Relaxed structures: InP/Hg0.125Cd0.75Mg0.125S on InP(110)

Each layer is strained to the substrate's lattice, and an alloy is one quasirandom cell.

Bulk Hg0.125Cd0.75Mg0.125S, strained in its (110) plane (12 Cd, 2 Hg, 2 Mg and 16 S atoms), relaxed in r2SCAN+rVV10:
32
Lattice="8.3226 0 0 0 11.77 0 0 0 8.1928" pbc="T T T"
Hg 0.013 -0.001 1.013
Cd 4.168 0.013 1.014
S 2.014 4.425 0.964
S 6.287 4.489 1.038
Cd 4.133 5.849 1.016
Mg 0.004 5.857 1.021
S 2.106 10.295 1.024
S 6.234 10.306 1.022
S 0.006 7.3 3.015
S 0.002 1.501 3.087
S 4.158 1.5 3.071
Cd 6.242 2.947 3.056
Cd 2.079 2.969 3.058
S 4.156 7.351 3.07
Cd 2.066 8.798 3.072
Cd 6.258 8.793 3.071
Cd 4.158 0.003 5.13
S 6.245 4.444 5.103
Cd 0.022 5.875 5.13
Cd 4.143 5.862 5.126
S 2.077 10.297 5.121
S 6.244 10.306 5.123
Cd 0.001 11.766 5.13
S 2.081 4.375 5.181
S 0.071 1.535 7.153
S 4.09 1.534 7.171
Hg 6.244 2.937 7.18
Mg 2.078 2.955 7.183
S 0.003 7.31 7.232
S 4.161 7.363 7.169
Cd 2.066 8.799 7.17
Cd 6.26 8.797 7.17

A superlattice of the two layers (24 Cd, 4 Hg, 32 In, 4 Mg, 32 P and 32 S atoms), relaxed in r2SCAN:
128
Lattice="8.3226 0 0 0 11.77 0 0 0 33.0309" pbc="T T T"
P 2.081 4.41 0.949
P 2.08 10.369 1.045
P 6.242 10.386 1.028
In 0.006 0.041 1.106
In 4.155 0.041 1.102
P 6.241 4.54 1.133
In 0.055 5.906 1.108
In 4.105 5.907 1.116
P 0.007 1.583 3.125
P 4.154 1.582 3.125
In 2.08 3.07 3.103
P 0.005 7.467 3.116
P 4.156 7.469 3.12
In 2.08 8.947 3.139
In 6.242 8.941 3.111
In 6.242 3.034 3.173
In 4.162 0.102 5.203
In 8.321 0.101 5.199
P 2.08 4.521 5.199
P 6.242 4.526 5.231
In 0.002 5.995 5.203
In 4.159 5.994 5.201
P 2.08 10.405 5.223
P 6.242 10.397 5.206
P 4.162 1.578 7.281
P 8.322 1.58 7.271
In 2.081 3.048 7.278
In 6.241 3.049 7.3
P 0 7.461 7.287
P 4.161 7.463 7.279
In 2.08 8.93 7.296
In 6.242 8.931 7.288
In 0 0.104 9.344
In 4.161 0.104 9.358
P 2.081 4.518 9.361
P 6.241 4.522 9.373
In 0.001 5.991 9.37
In 4.16 5.989 9.354
P 2.08 10.406 9.37
P 6.242 10.406 9.365
P 0 1.578 11.416
P 4.161 1.569 11.441
In 2.083 3.046 11.44
In 6.239 3.044 11.444
P 0 7.464 11.449
P 4.161 7.468 11.423
In 2.08 8.936 11.448
In 6.242 8.936 11.447
In 0 0.089 13.476
In 4.161 0.11 13.532
P 2.081 4.535 13.512
P 6.242 4.538 13.508
In 0 6.015 13.549
In 4.161 6.007 13.505
P 2.082 10.399 13.539
P 6.241 10.398 13.541
P 8.322 1.596 15.52
In 2.104 3.001 15.532
In 6.218 3.003 15.523
In 2.054 8.827 15.544
In 6.269 8.828 15.549
P 4.162 1.544 15.628
P 4.161 7.428 15.596
P 0.001 7.362 15.692
Hg 8.322 0.081 17.443
S 6.287 4.397 17.649
Cd 4.16 5.882 17.585
Cd 4.163 11.727 17.598
S 2.036 4.391 17.668
Mg 0.002 5.804 17.686
S 2.072 10.234 17.655
S 6.251 10.228 17.665
S 0.001 1.366 19.713
S 4.16 1.376 19.72
Cd 2.074 2.825 19.715
Cd 6.248 2.815 19.68
S 0.003 7.199 19.69
S 4.158 7.25 19.733
Cd 2.066 8.697 19.688
Cd 6.256 8.694 19.707
S 6.242 4.323 21.722
S 2.077 10.184 21.75
S 2.079 4.258 21.823
Cd 4.141 5.745 21.776
Cd 0.018 5.754 21.789
S 6.244 10.2 21.763
Cd 0.004 11.66 21.77
Cd 4.155 11.664 21.786
S 0.08 1.425 23.801
S 4.087 1.43 23.823
Hg 6.249 2.826 23.813
Mg 2.08 2.853 23.828
S 4.162 7.245 23.821
Cd 2.068 8.687 23.8
Cd 6.256 8.687 23.806
S 0.001 7.2 23.88
S 2.016 4.321 25.793
S 6.3 4.377 25.871
Cd 4.144 5.738 25.869
Mg 0.012 5.753 25.856
S 2.105 10.177 25.856
S 6.232 10.194 25.853
Hg 0.014 11.66 25.862
Cd 4.163 11.673 25.859
S 0.003 1.388 27.942
S 4.157 1.393 27.914
Cd 6.244 2.838 27.894
Cd 2.076 2.859 27.879
S 0.007 7.18 27.851
S 4.156 7.228 27.934
Cd 2.066 8.68 27.906
Cd 6.257 8.671 27.895
S 2.078 10.197 29.941
S 6.242 10.189 29.938
S 2.079 4.269 30.002
S 6.243 4.302 29.961
Cd 0.002 5.745 29.96
Cd 4.159 5.738 29.993
Cd 4.166 11.659 29.97
Cd 8.316 11.654 29.99
S 0.042 1.447 32.021
S 4.119 1.442 32.012
Mg 2.081 2.843 31.982
S 0.002 7.291 32.007
S 4.159 7.296 32.026
Cd 2.079 8.821 32.086
Cd 6.243 8.812 32.089
Hg 6.242 3.034 32.236
